Relaxed crystal structures

Hf9Re4Co (P63/mmc), relaxed in r2SCAN:
{"group": "P6_3/mmc", "cell": {"a": 8.549, "c": 8.422}, "sites": [["Hf", "6h", 0.541, 0.082, 0.25], ["Hf", "12k", 0.1995, 0.399, 0.0588], ["Re", "2a", 0, 0, 0], ["Re", "6h", 0.8899, 0.7798, 0.25], ["Co", "2c", "1/3", "2/3", 0.25]]}

Hf9GeSi4 (I4/mcm), relaxed in r2SCAN:
{"group": "I4/mcm", "cell": {"a": 6.737, "c": 22.945}, "sites": [["Hf", "4c", 0, 0, 0], ["Hf", "16l", 0.1658, 0.6658, 0.0825], ["Hf", "16l", 0.3454, 0.8454, 0.1936], ["Si", "8h", 0.3711, 0.8711, 0], ["Si", "8f", 0, 0, 0.1314], ["Ge", "4a", 0, 0, 0.25]]}

Hf9Pd4Pt (P4/mmm), relaxed in r2SCAN:
{"group": "P4/mmm", "cell": {"a": 3.27, "c": 25.113}, "sites": [["Pt", "1a", 0, 0, 0], ["Hf", "2h", 0.5, 0.5, 0.0671], ["Hf", "2g", 0, 0, 0.1465], ["Pd", "2h", 0.5, 0.5, 0.2153], ["Hf", "2g", 0, 0, 0.2831], ["Hf", "2h", 0.5, 0.5, 0.3632], ["Pd", "2g", 0, 0, 0.4352], ["Hf", "1d", 0.5, 0.5, 0.5]]}

Hf9Pd4Au (P4/mmm), relaxed in r2SCAN:
{"group": "P4/mmm", "cell": {"a": 3.256, "c": 25.614}, "sites": [["Au", "1a", 0, 0, 0], ["Hf", "2h", 0.5, 0.5, 0.0728], ["Hf", "2g", 0, 0, 0.1517], ["Pd", "2h", 0.5, 0.5, 0.2189], ["Hf", "2g", 0, 0, 0.2863], ["Hf", "2h", 0.5, 0.5, 0.3652], ["Pd", "2g", 0, 0, 0.436], ["Hf", "1d", 0.5, 0.5, 0.5]]}

Hf9GaGe4 (I4/mcm), relaxed in r2SCAN:
{"group": "I4/mcm", "cell": {"a": 6.859, "c": 22.858}, "sites": [["Hf", "4c", 0, 0, 0], ["Hf", "16l", 0.1607, 0.6607, 0.0845], ["Hf", "16l", 0.3477, 0.8477, 0.195], ["Ge", "8h", 0.3635, 0.8635, 0], ["Ge", "8f", 0, 0, 0.1312], ["Ga", "4a", 0, 0, 0.25]]}

Hf9Ge5 (I4/mcm), no spin, relaxed in r2SCAN:
{"group": "I4/mcm", "cell": {"a": 6.82, "c": 23.044}, "sites": [["Hf", "4c", 0, 0, 0], ["Hf", "16l", 0.1616, 0.6616, 0.0842], ["Hf", "16l", 0.3464, 0.8464, 0.1942], ["Ge", "8h", 0.3637, 0.8637, 0], ["Ge", "8f", 0, 0, 0.131], ["Ge", "4a", 0, 0, 0.25]]}

Hf18Ge10O (Fmm2), no spin, relaxed in r2SCAN:
{"group": "Fmm2", "cell": {"a": 9.692, "b": 9.668, "c": 23.152}, "sites": [["Hf", "8b", 0.25, 0.25, 0], ["Hf", "8d", 0.1714, 0, 0.081], ["Hf", "8d", 0.1614, 0, 0.9153], ["Hf", "8c", 0, 0.1553, 0.5823], ["Hf", "8c", 0, 0.163, 0.4148], ["Hf", "8d", 0.3511, 0, 0.195], ["Hf", "8d", 0.3464, 0, 0.8042], ["Hf", "8c", 0, 0.1606, 0.1961], ["Hf", "8c", 0, 0.1537, 0.8056], ["Ge", "8d", 0.3653, 0, -0.0032], ["Ge", "8c", 0, 0.363, 0.4992], ["Ge", "8b", 0.25, 0.25, 0.1307], ["Ge", "8b", 0.25, 0.25, 0.3691], ["Ge", "8b", 0.25, 0.25, 0.2501], ["O", "4a", 0, 0, 0.1343]]}

Hf9AlSi4 (Fmmm), relaxed in r2SCAN:
{"group": "Fmmm", "cell": {"a": 9.233, "b": 5.199, "c": 86.366}, "sites": [["Hf", "8g", 0.1667, 0, 0], ["Hf", "16n", 0.1612, 0, 0.0619], ["Hf", "16n", 0.343, 0, 0.1158], ["Hf", "16n", 0.1569, 0, 0.1695], ["Hf", "16n", 0.343, 0, 0.2232], ["Hf", "8i", 0, 0, 0.485], ["Hf", "8i", 0, 0, 0.4525], ["Hf", "8i", 0, 0, 0.4207], ["Hf", "8i", 0, 0, 0.099], ["Hf", "8i", 0, 0, 0.1326], ["Hf", "8i", 0, 0, 0.3473], ["Hf", "8i", 0, 0, 0.3137], ["Hf", "8i", 0, 0, 0.2064], ["Hf", "8i", 0, 0, 0.2399], ["Al", "16j", 0.25, 0.25, 0.031], ["Si", "8i", 0, 0, 0.031], ["Si", "16j", 0.25, 0.25, 0.0889], ["Si", "16j", 0.25, 0.25, 0.1426], ["Si", "16j", 0.25, 0.25, 0.1963], ["Si", "8f", 0.25, 0.25, 0.25]]}

Hf36Al4Si16O (Cm), no spin, relaxed in r2SCAN:
{"group": "Cm", "cell": {"a": 5.218, "b": 9.25, "c": 43.411, "beta": 93.37}, "sites": [["Hf", "4b", 0, 0.1676, 0], ["Hf", "4b", 0.053, 0.1651, 0.1272], ["Hf", "4b", 0.9386, 0.161, 0.8765], ["Hf", "4b", 0.1242, 0.3425, 0.2359], ["Hf", "4b", 0.8859, 0.343, 0.7693], ["Hf", "4b", 0.1775, 0.1569, 0.3427], ["Hf", "4b", 0.8339, 0.1569, 0.6627], ["Hf", "4b", 0.2296, 0.343, 0.4493], ["Hf", "4b", 0.7818, 0.343, 0.556], ["Hf", "2a", 0.5127, 0, 0.0301], ["Hf", "2a", 0.4845, 0, 0.97], ["Hf", "2a", 0.5812, 0, 0.0954], ["Hf", "2a", 0.4524, 0, 0.905], ["Hf", "2a", 0.5966, 0, 0.1628], ["Hf", "2a", 0.4213, 0, 0.8418], ["Hf", "2a", 0.6602, 0, 0.3091], ["Hf", "2a", 0.3505, 0, 0.6963], ["Hf", "2a", 0.6941, 0, 0.3762], ["Hf", "2a", 0.3172, 0, 0.6292], ["Hf", "2a", 0.0991, 0, 0.2033], ["Hf", "2a", 0.9025, 0, 0.8028], ["Hf", "2a", 0.1429, 0, 0.2696], ["Hf", "2a", 0.8697, 0, 0.7358], ["Hf", "2a", 0.2131, 0, 0.4158], ["Hf", "2a", 0.7981, 0, 0.5895], ["Hf", "2a", 0.2461, 0, 0.4828], ["Hf", "2a", 0.7652, 0, 0.5225], ["Al", "4b", 0.2843, 0.2477, 0.0624], ["Al", "4b", 0.2188, 0.25, 0.9381], ["Si", "2a", 0.0224, 0, 0.0585], ["Si", "2a", 0.9685, 0, 0.9381], ["Si", "4b", 0.3441, 0.2486, 0.1823], ["Si", "4b", 0.1622, 0.2501, 0.8228], ["Si", "4b", 0.4011, 0.2503, 0.2893], ["Si", "4b", 0.11, 0.25, 0.716], ["Si", "4b", 0.4535, 0.2499, 0.396], ["Si", "4b", 0.0578, 0.25, 0.6094], ["Si", "4b", 0.5057, 0.25, 0.5027], ["O", "2a", 0.3041, 0, 0.1268]]}

Hf9Mo4Ni (P63/mmc), relaxed in r2SCAN:
{"group": "P6_3/mmc", "cell": {"a": 8.668, "c": 8.409}, "sites": [["Hf", "6h", 0.5421, 0.0842, 0.25], ["Hf", "12k", 0.2006, 0.4012, 0.0575], ["Mo", "2a", 0, 0, 0], ["Mo", "6h", 0.8887, 0.7774, 0.25], ["Ni", "2c", "1/3", "2/3", 0.25]]}

Hf9AlSi4 (I4/mcm), relaxed in r2SCAN:
{"group": "I4/mcm", "cell": {"a": 6.802, "c": 22.682}, "sites": [["Hf", "4c", 0, 0, 0], ["Hf", "16l", 0.1643, 0.6643, 0.0827], ["Hf", "16l", 0.3477, 0.8477, 0.1937], ["Si", "8h", 0.3706, 0.8706, 0], ["Si", "8f", 0, 0, 0.1324], ["Al", "4a", 0, 0, 0.25]]}
